Relaxed structures: Fm-3m Ag(111) on Fm-3m HoN(100)

5 cells of Ag(111) on 3 of HoN(100), with [1-21] along [001]; the film is strained by +0.7% and −3.1% in the plane and +1.2% along its normal. The learned potential PET-MAD placed the film on the substrate, for up to three pairs of terminations. DFT then relaxed up to 6 Å on each side of the interface, with the rest of the substrate held and the rest of the film rigid, and the same atoms of each slab alone.

The interface (Ag25Ho30N30), relaxed in r2SCAN+rVV10:
85
Lattice="3.4255 3.4255 0 -6.8509 3.4255 0 0 0 48" pbc="T T F"
Ho -1.713 1.711 6.894
N -3.43 3.423 6.936
N -0.004 3.423 6.936
N 3.421 3.423 6.936
Ho -5.138 5.136 6.894
Ho -1.713 5.136 6.894
N -1.717 1.713 9.271
N 1.709 1.713 9.271
Ho -6.849 3.425 9.289
Ho -3.423 3.425 9.289
Ho 0.002 3.425 9.289
N -1.717 5.138 9.271
N 0 0 11.758
Ho -1.713 1.713 11.758
Ho 1.713 1.713 11.758
N -3.425 3.425 11.758
N 0 3.425 11.758
Ho -1.713 5.138 11.758
Ho 0 0 14.18
N -1.713 1.713 14.18
N 1.713 1.713 14.18
Ho -3.425 3.425 14.18
Ho 0 3.425 14.18
N -1.713 5.138 14.18
N 0 0 16.602
Ho -1.713 1.713 16.602
Ho 1.713 1.713 16.602
N -3.425 3.425 16.602
N 0 3.425 16.602
Ho -1.713 5.138 16.602
Ho 0 0 19.024
N -1.713 1.713 19.024
N 1.713 1.713 19.024
Ho -3.425 3.425 19.024
Ho 0 3.425 19.024
N -1.713 5.138 19.024
N 0 0 21.447
Ho -1.713 1.713 21.447
Ho 1.713 1.713 21.447
N -3.425 3.425 21.447
N 0 3.425 21.447
Ho -1.713 5.138 21.447
Ho 0 0 23.869
N -1.713 1.713 23.869
N 1.713 1.713 23.869
Ho -3.425 3.425 23.869
Ho 0 3.425 23.869
N -1.713 5.138 23.869
Ho -1.71 1.712 26.294
Ho 1.711 1.715 26.294
N -6.849 3.425 26.306
N -3.425 3.425 26.296
N -0.002 3.428 26.305
Ho -1.713 5.139 26.29
N -1.721 1.723 28.603
N -5.127 5.134 28.593
N -1.71 5.138 28.612
Ho -0.002 0.003 28.704
Ho -3.427 3.428 28.66
Ho 0.005 3.423 28.697
Ag -1.649 5.104 31.081
Ag -2.257 2.298 31.299
Ag -4.426 4.463 31.383
Ag -0.26 0.3 31.685
Ag 0.429 3.042 31.658
Ag -3.895 2.828 33.662
Ag -1.191 3.558 33.811
Ag -3.168 5.55 33.845
Ag 0.952 1.48 33.924
Ag 1.583 4.263 33.914
Ag -0.644 2.004 36.202
Ag 2.096 2.689 36.202
Ag -5.44 3.374 36.202
Ag -2.7 4.059 36.202
Ag 0.041 4.744 36.202
Ag -0.16 0.433 38.57
Ag -2.216 2.489 38.57
Ag 0.525 3.174 38.57
Ag -4.271 4.544 38.57
Ag -1.53 5.229 38.57
Ag -1.738 0.916 40.965
Ag 1.003 1.601 40.965
Ag -3.793 2.971 40.965
Ag -1.052 3.656 40.965
Ag -3.108 5.712 40.965

The strained slab of Fm-3m Ag(111) alone (Ag25), relaxed in r2SCAN+rVV10:
25
Lattice="3.4255 3.4255 0 -6.8509 3.4255 0 0 0 23.04" pbc="T T F"
Ag -0.259 0.307 6.765
Ag -2.316 2.363 6.757
Ag 0.425 3.048 6.761
Ag -4.369 4.417 6.757
Ag -1.63 5.102 6.759
Ag -3.888 2.848 9.149
Ag 0.909 1.479 9.151
Ag -1.147 3.533 9.151
Ag 1.593 4.22 9.151
Ag -3.202 5.588 9.151
Ag -0.654 1.975 11.52
Ag 2.086 2.66 11.52
Ag -5.45 3.345 11.52
Ag -2.709 4.03 11.52
Ag 0.031 4.715 11.52
Ag -0.17 0.405 13.888
Ag -2.225 2.46 13.888
Ag 0.515 3.145 13.888
Ag -4.28 4.515 13.888
Ag -1.54 5.2 13.888
Ag -1.747 0.887 16.283
Ag 0.993 1.572 16.283
Ag -3.803 2.942 16.283
Ag -1.062 3.628 16.283
Ag -3.118 5.683 16.283
